Relaxed point defects in HfZr3N4 (R-3m)

Each is one defect in a periodic cell, named by the atoms that it adds and removes. Nearby atoms may have rearranged, and its site needn't be the most stable one. Unless it was free, the lattice is the bulk crystal's, which may come from another functional.

One Hf vacancy (Hf8N36Zr27), relaxed in r2SCAN:
71
Lattice="9.6915 0 0 -4.8458 -8.3931 0 12.9221 7.4606 -10.5683" pbc="T T T"
Hf 11.229 -0.934 -10.561
Hf 9.651 1.798 -10.561
Hf 17.765 4.661 -10.528
N 11.319 0.939 -9.313
N 14.531 0.929 -9.307
N 12.916 3.727 -9.307
N 16.145 3.726 -9.313
N 19.397 3.727 -9.316
N 17.772 6.542 -9.316
N 17.764 1.027 -9.243
N 14.617 6.478 -9.243
N 20.917 6.481 -9.245
Zr 8.081 -2.746 -7.993
Zr 6.508 -0.022 -7.993
Zr 9.662 -0.017 -7.98
Zr 4.804 -2.822 -7.884
Zr 11.35 -2.817 -7.885
Zr 12.912 -0.019 -7.927
Zr 8.081 2.845 -7.885
Zr 11.285 2.798 -7.927
Zr 14.555 2.808 -7.944
N 8.071 -0.936 -6.605
N 11.291 -0.926 -6.606
N 14.56 -0.92 -6.631
N 9.689 1.849 -6.606
N 16.155 1.844 -6.627
N 12.923 1.866 -6.639
N 11.329 4.676 -6.631
N 14.52 4.675 -6.627
N 3.225 -3.733 -6.546
Zr 4.848 -4.656 -5.276
Zr 3.238 -1.866 -5.276
Zr 6.452 -1.87 -5.291
Zr 9.691 -1.864 -5.284
Zr 8.077 0.931 -5.284
Zr 11.315 0.938 -5.278
Zr 14.53 0.934 -5.292
Zr 6.461 3.73 -5.284
Zr 12.919 3.723 -5.292
N 8.079 -2.781 -3.962
N 6.476 -0.006 -3.962
N 9.697 0.003 -3.963
N 14.543 2.801 -4.022
N 3.248 -5.608 -3.941
N 6.439 -5.608 -3.937
N 1.613 -2.777 -3.941
N 4.845 -2.798 -3.93
N 3.208 -0.013 -3.937
Zr 9.687 -3.777 -2.684
Zr 6.418 1.884 -2.684
Zr 12.963 1.889 -2.684
Zr 3.213 -3.74 -2.624
Zr 6.483 -3.731 -2.641
Zr 4.856 -0.913 -2.641
Zr 8.106 -0.915 -2.589
Zr 11.259 -0.911 -2.576
Zr 9.687 1.813 -2.576
N -0.004 -7.474 -1.252
N -3.149 -7.414 -1.323
N 3.151 -7.41 -1.325
N -1.629 -4.66 -1.252
N 1.622 -4.659 -1.256
N 4.852 -4.66 -1.262
N 0.004 -1.959 -1.325
N 3.236 -1.862 -1.262
N 6.449 -1.872 -1.256
Hf 3.267 -5.659 0
Hf 0.003 -5.594 -0.041
Hf 1.578 -2.734 0
Hf 8.116 -2.731 -0.007
Hf 6.539 0.001 -0.007
